Relaxed structures from a DFT study of C on Ge's site next to N on Ge's site in Ge (Fd-3m); at the measured lattice

They can include metastable forms, forms that only their symmetry keeps from distorting, and reference structures, such as a clean host or a free molecule. Many lattices were held, and may come from another functional. Learned potentials proposed many of the starting structures, and made any amorphous part.

A supercell with the defect (1 C, 214 Ge and 1 N atoms, charge -1), relaxed in r2SCAN:
216
Lattice="-16.9712 0.0001 0 -0.0001 16.9732 0 0 0 -16.9735" pbc="T T T"
Ge -2.242 9.073 -16.617
Ge -10.615 0.699 -16.256
Ge -4.96 0.725 -16.256
Ge -16.312 0.754 -16.261
Ge -13.446 3.544 -16.266
Ge -2.257 3.656 -16.255
Ge -16.272 6.371 -16.272
Ge -10.589 6.355 -16.256
Ge -7.659 9.058 -16.255
Ge -13.432 9.189 -16.274
Ge -16.271 12.016 -16.283
Ge -10.56 11.975 -16.261
Ge -4.945 12.015 -16.272
Ge -13.443 14.844 -16.267
Ge -7.771 14.842 -16.266
Ge -2.127 14.855 -16.274
Ge -7.779 3.536 -16.247
C -5.275 6.04 -15.941
Ge -3.867 5.092 -14.994
Ge -6.222 7.448 -14.994
Ge -0.835 7.764 -14.989
Ge -3.551 10.48 -14.989
Ge -12.039 2.115 -14.851
Ge -0.786 2.2 -14.871
Ge -14.861 4.956 -14.856
Ge -12.015 7.773 -14.859
Ge -9.114 10.529 -14.871
Ge -14.863 10.598 -14.869
Ge -12.007 13.411 -14.867
Ge -6.36 13.426 -14.856
Ge -0.717 13.424 -14.869
Ge -9.2 16.248 -14.85
Ge -14.876 16.281 -14.867
Ge -3.543 16.273 -14.859
Ge -6.39 2.114 -14.826
Ge -9.2 4.925 -14.826
Ge -2.258 6.354 -13.557
Ge -4.962 9.058 -13.557
Ge -16.352 9.176 -13.527
Ge -2.14 11.935 -13.527
Ge -13.457 0.702 -13.437
Ge -7.79 0.683 -13.426
Ge -2.136 0.722 -13.443
Ge -16.292 3.546 -13.447
Ge -10.632 3.524 -13.426
Ge -4.969 3.536 -13.437
Ge -7.779 6.346 -13.437
Ge -13.446 6.365 -13.445
Ge -10.592 9.179 -13.443
Ge -13.442 12.008 -13.449
Ge -7.769 11.995 -13.447
Ge -16.28 14.845 -13.449
Ge -10.612 14.83 -13.437
Ge -4.95 14.842 -13.445
Ge -0.786 4.97 -12.101
Ge -14.901 7.781 -12.077
Ge -6.345 10.529 -12.101
Ge -0.719 10.597 -12.054
Ge -3.534 13.386 -12.077
Ge -14.872 2.128 -12.03
Ge -9.202 2.112 -12.014
Ge -3.555 2.121 -12.022
Ge -12.039 4.949 -12.016
Ge -6.39 4.925 -12.016
Ge -9.193 7.76 -12.022
Ge -3.539 7.777 -12.044
Ge -12.015 10.599 -12.041
Ge -14.849 13.438 -12.042
Ge -9.186 13.415 -12.03
Ge -6.366 16.248 -12.016
Ge -12.026 16.261 -12.03
Ge -0.717 16.273 -12.041
Ge -16.312 6.36 -10.655
Ge -4.955 11.975 -10.655
Ge -16.281 0.709 -10.611
Ge -10.616 0.698 -10.6
Ge -4.96 0.699 -10.6
Ge -13.457 3.536 -10.603
Ge -7.79 3.524 -10.584
Ge -2.136 3.542 -10.623
Ge -10.615 6.355 -10.6
Ge -4.96 6.355 -10.627
Ge -13.451 9.18 -10.641
Ge -7.773 9.179 -10.623
Ge -2.129 9.187 -10.625
Ge -16.269 12.018 -10.635
Ge -10.605 12.006 -10.61
Ge -13.44 14.847 -10.614
Ge -7.779 14.83 -10.603
Ge -2.135 14.837 -10.641
Ge -12.026 2.129 -9.189
Ge -6.366 2.115 -9.176
Ge -0.717 2.14 -9.201
Ge -9.199 4.949 -9.176
Ge -14.876 4.966 -9.208
Ge -3.543 4.958 -9.2
Ge -12.024 7.779 -9.192
Ge -6.357 7.772 -9.201
Ge -0.712 7.782 -9.21
Ge -14.842 10.61 -9.22
Ge -9.175 10.599 -9.2
Ge -3.533 10.604 -9.21
Ge -12.011 13.438 -9.204
Ge -6.349 13.411 -9.209
Ge -0.705 13.445 -9.22
Ge -14.85 16.276 -9.204
Ge -9.186 16.261 -9.189
Ge -3.536 16.264 -9.191
Ge -13.44 0.713 -7.775
Ge -7.779 0.702 -7.758
Ge -2.135 0.739 -7.764
Ge -16.279 3.548 -7.773
Ge -10.612 3.536 -7.758
Ge -4.95 3.544 -7.77
Ge -13.443 6.366 -7.772
Ge -7.771 6.365 -7.77
Ge -2.127 6.373 -7.783
Ge -16.254 9.197 -7.803
Ge -10.575 9.18 -7.764
Ge -4.942 9.189 -7.783
Ge -13.425 12.02 -7.791
Ge -7.767 12.008 -7.773
Ge -2.119 12.033 -7.803
Ge -10.602 14.847 -7.775
Ge -4.949 14.844 -7.772
Ge -16.267 14.863 -7.791
Ge -14.849 2.14 -6.366
Ge -6.359 4.955 -6.354
Ge -0.717 4.968 -6.352
Ge -14.849 7.796 -6.365
Ge -3.524 7.791 -6.359
Ge -11.996 10.61 -6.373
Ge -6.347 10.599 -6.352
Ge -0.681 10.634 -6.406
Ge -9.174 13.438 -6.366
Ge -3.519 13.438 -6.365
Ge -14.836 13.451 -6.379
Ge -12.011 16.276 -6.365
Ge -0.705 16.292 -6.373
Ge -9.186 2.129 -6.343
Ge -3.534 2.176 -6.314
Ge -12.006 4.966 -6.338
Ge -9.139 7.781 -6.314
Ge -6.349 16.281 -6.339
Ge -13.412 9.197 -4.961
Ge -2.086 9.229 -4.989
Ge -16.248 12.038 -4.966
Ge -2.119 14.876 -4.961
Ge -16.269 0.734 -4.946
Ge -10.605 0.709 -4.933
Ge -4.955 0.755 -4.903
Ge -13.442 3.548 -4.935
Ge -7.769 3.546 -4.922
Ge -2.14 3.626 -4.863
Ge -16.271 6.381 -4.944
Ge -10.56 6.36 -4.903
Ge -4.945 6.371 -4.942
Ge -7.689 9.176 -4.863
Ge -10.58 12.018 -4.946
Ge -4.934 12.016 -4.944
Ge -7.767 14.845 -4.935
Ge -13.425 14.863 -4.948
Ge -14.808 10.634 -3.562
Ge -0.681 13.479 -3.562
Ge -12.015 2.14 -3.526
Ge -6.344 2.2 -3.457
Ge -0.719 2.153 -3.525
Ge -14.863 4.968 -3.526
Ge -9.114 4.971 -3.457
Ge -12.005 7.782 -3.532
Ge -0.695 7.835 -3.549
Ge -9.162 10.597 -3.525
Ge -3.48 10.621 -3.549
Ge -11.996 13.446 -3.538
Ge -6.347 13.424 -3.526
Ge -14.842 16.292 -3.538
Ge -9.175 16.273 -3.526
Ge -3.533 16.282 -3.532
Ge -3.551 5.088 -3.407
Ge -6.226 7.765 -3.407
Ge -16.226 9.229 -2.157
Ge -2.087 12.06 -2.158
Ge -13.451 0.74 -2.108
Ge -7.773 0.722 -2.107
Ge -2.129 0.724 -2.115
Ge -10.592 3.542 -2.107
Ge -16.352 3.626 -2.104
Ge -13.432 6.373 -2.117
Ge -10.59 9.187 -2.115
Ge -7.689 11.935 -2.104
Ge -13.412 12.033 -2.124
Ge -10.575 14.837 -2.108
Ge -16.254 14.876 -2.124
Ge -4.942 14.855 -2.117
Ge -4.961 3.656 -1.986
Ge -7.659 6.354 -1.986
Ge -2.242 6.716 -2.001
Ge -4.598 9.073 -2
N -3.161 8.154 -1.082
Ge -0.695 10.621 -0.764
Ge -9.193 2.121 -0.688
Ge -3.539 2.143 -0.704
Ge -14.901 2.176 -0.708
Ge -12.015 4.958 -0.7
Ge -0.836 5.088 -0.692
Ge -14.855 7.791 -0.719
Ge -9.172 7.777 -0.704
Ge -6.226 10.479 -0.692
Ge -12.005 10.604 -0.71
Ge -14.849 13.438 -0.724
Ge -9.139 13.386 -0.708
Ge -3.524 13.432 -0.719
Ge -12.024 16.264 -0.707
Ge -6.356 16.273 -0.7
Ge -0.712 16.282 -0.71
Ge -6.222 5.093 -0.376

A supercell with the defect (1 C, 438 Ge and 1 N atoms, charge -1), relaxed in r2SCAN:
440
Lattice="-14.1427 8.4867 16.9735 -8.4855 -16.9732 -14.1446 5.6571 -5.6578 22.6313" pbc="T T T"
Ge -12.039 -14.848 -9.196
Ge -7.782 -16.264 -7.782
Ge -10.617 -13.434 -7.795
Ge -6.365 -17.678 -6.366
Ge -9.196 -14.843 -6.374
Ge -12.027 -12.02 -6.375
Ge -6.39 -12.018 -6.394
Ge -13.436 -13.435 -4.953
Ge -7.784 -13.433 -4.957
Ge -10.613 -10.61 -4.957
Ge -4.968 -10.609 -4.968
Ge -12.024 -14.85 -3.536
Ge -6.367 -14.848 -3.539
Ge -14.849 -12.023 -3.535
Ge -9.197 -12.021 -3.537
Ge -12.02 -9.195 -3.535
Ge -6.368 -9.193 -3.539
Ge -3.539 -6.362 -3.54
Ge -7.781 -16.265 -2.123
Ge -10.607 -13.44 -2.121
Ge -4.953 -13.437 -2.123
Ge -13.435 -10.61 -2.117
Ge -7.78 -10.609 -2.124
Ge -10.607 -7.782 -2.119
Ge -4.952 -7.776 -2.127
Ge -2.125 -4.946 -2.124
Ge -6.363 -17.676 -0.705
Ge -9.188 -14.85 -0.704
Ge -12.016 -12.025 -0.699
Ge -6.361 -12.02 -0.707
Ge -14.854 -9.193 -0.706
Ge -9.191 -9.198 -0.7
Ge -3.531 -9.183 -0.715
Ge -6.364 -6.363 -0.705
Ge -3.539 -3.528 -0.709
Ge -10.599 -16.265 0.714
Ge -4.948 -16.261 0.71
Ge -13.404 -13.443 0.741
Ge -7.771 -13.439 0.71
Ge -16.272 -10.602 0.711
Ge -10.601 -10.618 0.718
Ge -4.944 -10.595 0.696
Ge -13.437 -7.783 0.709
Ge -7.776 -7.783 0.709
Ge -2.117 -7.771 0.701
Ge -10.609 -4.955 0.709
Ge -4.952 -4.944 0.702
Ge -2.126 -2.115 0.705
Ge -9.19 -17.68 2.13
Ge -6.355 -14.846 2.131
Ge -14.845 -12.02 2.126
Ge -9.183 -12.034 2.139
Ge -3.516 -12.003 2.094
Ge -17.692 -9.175 2.122
Ge -12.018 -9.197 2.124
Ge -6.359 -9.197 2.125
Ge -14.848 -6.366 2.123
Ge -9.19 -6.369 2.127
Ge -3.535 -6.357 2.113
Ge -6.364 -3.531 2.122
Ge -0.709 -3.531 2.117
Ge -3.538 -0.697 2.119
Ge -11.966 -14.852 2.176
Ge -7.779 -16.263 3.541
Ge -4.92 -13.408 3.506
Ge -19.103 -10.588 3.538
Ge -13.419 -10.618 3.544
Ge -7.767 -10.62 3.542
Ge -2.111 -10.597 3.527
Ge -16.26 -7.781 3.538
Ge -10.601 -7.792 3.543
Ge -4.947 -7.768 3.526
Ge -21.969 -7.729 3.541
Ge -13.434 -4.956 3.539
Ge -7.775 -4.951 3.536
Ge -2.121 -4.947 3.532
Ge -10.608 -2.127 3.536
Ge -4.947 -2.118 3.535
Ge -2.131 0.726 3.532
Ge -4.967 -19.008 3.627
Ge -10.522 -13.456 3.624
Ge -17.68 -12.014 4.948
Ge -6.318 -12.019 4.945
Ge -20.53 -9.162 4.942
Ge -3.515 -9.163 4.934
Ge -17.682 -6.365 4.946
Ge -0.698 -6.355 4.946
Ge -3.534 -3.534 4.95
Ge -0.71 -0.695 4.94
Ge -3.546 -20.485 4.964
Ge -3.531 -14.805 4.951
Ge -11.996 -12.037 4.964
Ge -14.839 -9.201 4.952
Ge -9.181 -9.212 4.959
Ge -12.016 -6.374 4.954
Ge -6.361 -6.365 4.952
Ge -14.851 -3.54 4.95
Ge -9.193 -3.54 4.952
Ge -6.367 -0.713 4.957
Ge -6.382 -17.548 5.077
Ge -9.062 -14.869 5.078
Ge -2.091 -13.405 6.335
Ge -4.917 -10.582 6.335
Ge -13.424 -13.444 6.373
Ge -10.523 -10.693 6.381
Ge -16.261 -10.608 6.366
Ge -19.101 -7.772 6.364
Ge -13.404 -7.812 6.371
Ge -7.773 -7.786 6.366
Ge -2.109 -7.766 6.362
Ge -16.26 -4.961 6.364
Ge -10.606 -4.954 6.367
Ge -4.948 -4.95 6.365
Ge 0.712 -4.943 6.362
Ge -13.438 -2.124 6.364
Ge -7.781 -2.126 6.368
Ge -2.121 -2.115 6.36
Ge -4.955 0.705 6.368
Ge -7.79 -18.979 6.497
Ge -10.49 -16.279 6.497
Ge -5.081 -15.925 6.495
Ge -7.438 -13.566 6.493
N -6.012 -14.498 7.426
Ge -3.53 -12.02 7.739
Ge -3.662 -17.549 7.796
Ge -12.001 -14.853 7.783
Ge -9.062 -12.146 7.794
Ge -14.839 -12.025 7.779
Ge -17.679 -9.19 7.776
Ge -11.968 -9.247 7.779
Ge -6.354 -9.205 7.772
Ge -0.711 -9.197 7.777
Ge -20.525 -6.356 7.769
Ge -14.834 -6.384 7.777
Ge -9.19 -6.372 7.782
Ge -3.533 -6.364 7.781
Ge -17.679 -3.541 7.779
Ge -12.021 -3.537 7.78
Ge -6.364 -3.54 7.784
Ge -0.707 -3.531 7.777
Ge -14.849 -0.71 7.781
Ge -9.194 -0.708 7.782
Ge -3.539 -0.71 7.782
Ge -6.369 2.117 7.786
Ge -9.04 -17.53 8.105
Ge -5.08 -13.569 8.851
Ge -5.083 -18.975 9.203
Ge -2.129 -16.264 9.192
Ge -10.49 -13.565 9.204
Ge -13.388 -10.655 9.197
Ge -19.092 -10.605 9.193
Ge -7.774 -10.617 9.191
Ge -2.131 -10.617 9.186
Ge -16.25 -7.794 9.193
Ge -10.601 -7.791 9.196
Ge -4.952 -7.783 9.189
Ge 0.704 -7.782 9.192
Ge -19.1 -4.956 9.189
Ge -13.435 -4.954 9.192
Ge -7.779 -4.954 9.197
Ge -2.122 -4.947 9.194
Ge -16.268 -2.125 9.192
Ge -10.608 -2.123 9.195
Ge -4.951 -2.124 9.199
Ge 0.706 -2.119 9.195
Ge -13.436 0.705 9.196
Ge -7.781 0.704 9.199
Ge -2.125 0.712 9.188
C -8.056 -16.542 9.468
Ge -6.689 -17.525 10.455
Ge -9.04 -15.176 10.454
Ge -3.662 -14.868 10.477
Ge -6.38 -12.151 10.477
Ge -3.614 -20.431 10.589
Ge -11.946 -12.1 10.589
Ge -17.677 -12.025 10.607
Ge -0.724 -12.032 10.601
Ge -14.823 -9.222 10.6
Ge -9.191 -9.209 10.607
Ge -3.548 -9.211 10.601
Ge -17.673 -6.372 10.604
Ge -12.022 -6.372 10.605
Ge -6.366 -6.373 10.61
Ge -0.712 -6.369 10.609
Ge -14.849 -3.537 10.608
Ge -9.194 -3.539 10.61
Ge -3.538 -3.538 10.615
Ge 2.121 -3.536 10.61
Ge -17.697 -0.707 10.591
Ge -12.018 -0.708 10.613
Ge -6.367 -0.71 10.613
Ge -0.712 -0.703 10.607
Ge -14.852 2.122 10.609
Ge -9.188 2.12 10.619
Ge -5.081 -16.277 11.904
Ge -7.791 -13.568 11.904
Ge -2.211 -13.455 11.937
Ge -4.969 -10.699 11.937
Ge -7.785 -19.084 12.015
Ge -2.148 -19.084 12.009
Ge -10.598 -16.274 12.013
Ge -13.419 -13.449 12.016
Ge -16.26 -10.612 12.02
Ge -10.599 -10.637 12.013
Ge 0.696 -10.616 12.021
Ge -19.093 -7.779 12.022
Ge -13.433 -7.789 12.019
Ge -7.78 -7.794 12.018
Ge -2.133 -7.79 12.018
Ge -16.265 -4.952 12.021
Ge -10.606 -4.958 12.021
Ge -4.952 -4.957 12.025
Ge 0.704 -4.952 12.023
Ge -13.435 -2.122 12.023
Ge -7.778 -2.126 12.026
Ge -2.123 -2.12 12.026
Ge -16.276 0.708 12.012
Ge -10.604 0.706 12.031
Ge -4.95 0.705 12.025
Ge -13.441 3.54 12.026
Ge -7.771 3.536 12.035
Ge -9.217 -17.703 13.438
Ge -3.613 -17.663 13.36
Ge -12.015 -14.867 13.435
Ge -6.368 -14.855 13.418
Ge -0.763 -14.851 13.387
Ge -9.174 -12.101 13.362
Ge -14.838 -12.027 13.427
Ge -3.549 -12.037 13.415
Ge -6.362 -9.25 13.386
Ge -17.676 -9.194 13.436
Ge -12.012 -9.208 13.428
Ge -0.708 -9.188 13.44
Ge -14.847 -6.369 13.435
Ge -9.187 -6.371 13.435
Ge -3.536 -6.37 13.442
Ge -17.688 -3.535 13.429
Ge -12.016 -3.538 13.435
Ge -6.357 -3.536 13.441
Ge -0.704 -3.534 13.442
Ge -14.857 -0.707 13.432
Ge -9.182 -0.706 13.448
Ge -3.532 -0.703 13.443
Ge -12.025 2.123 13.439
Ge -9.196 4.953 13.44
Ge 2.122 -6.348 13.456
Ge -6.345 2.124 13.457
Ge -7.789 -16.276 14.831
Ge -2.173 -16.272 14.803
Ge -16.257 -13.437 14.849
Ge -10.603 -13.446 14.838
Ge -4.959 -13.446 14.838
Ge 0.672 -13.444 14.821
Ge -7.783 -10.658 14.803
Ge -13.433 -10.611 14.85
Ge -2.131 -10.616 14.832
Ge -10.603 -7.79 14.845
Ge -4.957 -7.814 14.821
Ge -13.43 -4.955 14.844
Ge -7.772 -4.955 14.848
Ge -16.269 -2.121 14.846
Ge -10.604 -2.124 14.849
Ge -13.441 0.707 14.849
Ge -19.093 -10.608 14.851
Ge -16.264 -7.781 14.85
Ge 0.702 -7.764 14.865
Ge -2.12 -4.947 14.858
Ge -4.942 -2.121 14.859
Ge 0.71 -2.116 14.859
Ge -7.761 0.706 14.868
Ge -10.61 3.537 14.853
Ge -13.44 6.373 14.855
Ge -9.184 -9.221 16.239
Ge -14.849 -14.855 16.269
Ge -9.187 -14.856 16.257
Ge -3.543 -14.852 16.256
Ge -17.678 -12.022 16.269
Ge -12.011 -12.025 16.257
Ge -6.362 -12.028 16.256
Ge -0.714 -12.022 16.256
Ge -14.852 -9.197 16.269
Ge -3.533 -9.198 16.256
Ge 2.118 -9.189 16.27
Ge -17.676 -6.363 16.266
Ge -12.018 -6.371 16.263
Ge -6.36 -6.383 16.251
Ge -0.698 -6.334 16.293
Ge -14.842 -3.536 16.255
Ge -9.185 -3.536 16.262
Ge -3.526 -3.53 16.281
Ge 2.125 -3.481 16.322
Ge -12.018 -0.705 16.263
Ge -6.333 -0.701 16.294
Ge -14.847 2.13 16.263
Ge -9.189 2.124 16.268
Ge -12.019 4.959 16.266
Ge -10.605 -16.266 17.677
Ge -13.432 -13.435 17.676
Ge -7.777 -13.441 17.676
Ge -2.126 -13.441 17.672
Ge -16.274 -10.605 17.69
Ge -10.608 -10.608 17.677
Ge -4.949 -10.612 17.674
Ge 0.701 -10.607 17.676
Ge -13.441 -7.778 17.683
Ge -7.778 -7.795 17.666
Ge -2.119 -7.778 17.676
Ge 3.528 -7.771 17.685
Ge -10.601 -4.953 17.672
Ge -4.949 -4.959 17.673
Ge -16.253 -4.947 17.671
Ge 0.704 -4.9 17.728
Ge -13.431 -2.12 17.674
Ge -7.771 -2.121 17.68
Ge -2.112 -2.113 17.704
Ge -10.603 0.708 17.68
Ge -4.9 0.703 17.728
Ge -13.432 3.543 17.678
Ge -7.775 3.538 17.682
Ge -12.018 -14.851 19.093
Ge -14.85 -12.02 19.095
Ge -9.189 -12.023 19.093
Ge -3.535 -12.026 19.092
Ge -17.686 -9.185 19.114
Ge -12.025 -9.191 19.098
Ge -6.356 -9.193 19.093
Ge -0.707 -9.19 19.096
Ge -14.852 -6.359 19.1
Ge -9.187 -6.368 19.086
Ge -3.524 -6.358 19.096
Ge 2.121 -6.35 19.103
Ge -12.01 -3.535 19.085
Ge -6.352 -3.531 19.093
Ge -14.842 -0.7 19.086
Ge -9.185 -0.706 19.096
Ge -12.017 2.125 19.092
Ge -6.352 2.123 19.099
Ge -0.688 -3.458 19.173
Ge -3.458 -0.689 19.171
Ge -16.272 -13.42 20.518
Ge -10.61 -13.433 20.511
Ge -13.448 -10.603 20.517
Ge -7.777 -10.605 20.507
Ge -2.124 -10.608 20.509
Ge -16.275 -7.767 20.521
Ge -10.606 -7.777 20.508
Ge -4.946 -7.772 20.509
Ge 0.704 -7.769 20.511
Ge -13.421 -4.948 20.498
Ge -7.773 -4.95 20.504
Ge -2.118 -4.934 20.515
Ge 3.53 -4.937 20.518
Ge -10.601 -2.122 20.507
Ge -4.932 -2.121 20.516
Ge -13.43 0.712 20.506
Ge -7.769 0.707 20.511
Ge -10.604 3.541 20.507
Ge -13.438 6.374 20.504
Ge -14.855 -14.842 21.928
Ge -12.029 -12.02 21.927
Ge -6.367 -12.024 21.925
Ge -14.867 -9.182 21.933
Ge -9.195 -9.195 21.924
Ge -3.538 -9.194 21.927
Ge -12.02 -6.364 21.925
Ge -6.366 -6.365 21.928
Ge -0.706 -6.353 21.931
Ge 4.945 -6.353 21.927
Ge -14.818 -3.517 21.904
Ge -9.188 -3.538 21.924
Ge -3.532 -3.534 21.938
Ge 2.118 -3.519 21.93
Ge -12.01 -0.7 21.922
Ge -6.351 -0.705 21.928
Ge -9.183 2.126 21.922
Ge -12.019 4.96 21.919
Ge -13.469 -13.406 23.345
Ge -10.61 -10.61 23.339
Ge -13.439 -7.775 23.341
Ge -7.781 -7.783 23.338
Ge -2.124 -7.775 23.337
Ge -4.953 -4.952 23.339
Ge -10.607 -4.95 23.34
Ge -13.425 -2.11 23.335
Ge -7.775 -2.12 23.337
Ge -2.114 -2.116 23.347
Ge -10.601 0.715 23.337
Ge -4.929 0.697 23.346
Ge -7.77 3.536 23.339
Ge -16.352 -10.521 23.356
Ge 0.698 -4.932 23.35
Ge -14.86 -6.358 24.748
Ge -6.354 2.114 24.749
Ge -14.904 -11.97 24.751
Ge -12.024 -9.193 24.754
Ge -6.364 -9.198 24.755
Ge -9.194 -6.366 24.756
Ge -3.541 -6.369 24.756
Ge -12.024 -3.534 24.755
Ge -6.367 -3.539 24.757
Ge -0.729 -3.535 24.78
Ge -9.192 -0.706 24.753
Ge -3.535 -0.731 24.778
Ge -12.023 2.122 24.752
Ge -13.444 -10.605 26.164
Ge -10.61 -7.781 26.166
Ge -13.441 -4.952 26.165
Ge -7.782 -4.953 26.166
Ge -2.13 -4.965 26.175
Ge -10.609 -2.119 26.169
Ge -4.964 -2.129 26.177
Ge -7.776 0.707 26.166
Ge -10.607 3.534 26.167
Ge -14.856 -9.191 27.58
Ge -12.024 -6.365 27.582
Ge -6.366 -6.368 27.582
Ge -9.192 -3.535 27.584
Ge -3.542 -3.543 27.588
Ge -12.025 -0.707 27.588
Ge -6.368 -0.708 27.589
Ge -9.189 2.121 27.583
Ge -13.442 -7.782 28.994
Ge -10.607 -4.953 28.995
Ge -4.956 -4.954 29
Ge -7.781 -2.12 29.001
Ge -2.132 -2.13 29.009
Ge -10.61 0.716 29.006
Ge -4.949 0.706 28.998
Ge -12.028 -3.541 30.408
Ge -6.365 -3.536 30.416
Ge -9.198 -0.708 30.417
Ge -3.541 -0.71 30.418
Ge -10.617 -2.123 31.827
Ge -4.952 -2.122 31.836
Ge -7.787 0.714 31.831
Ge -10.615 3.569 31.856
Ge -6.369 -0.703 33.245
Ge -9.199 2.133 33.248
Ge -4.953 0.715 34.656
Ge -9.196 -0.7 36.072
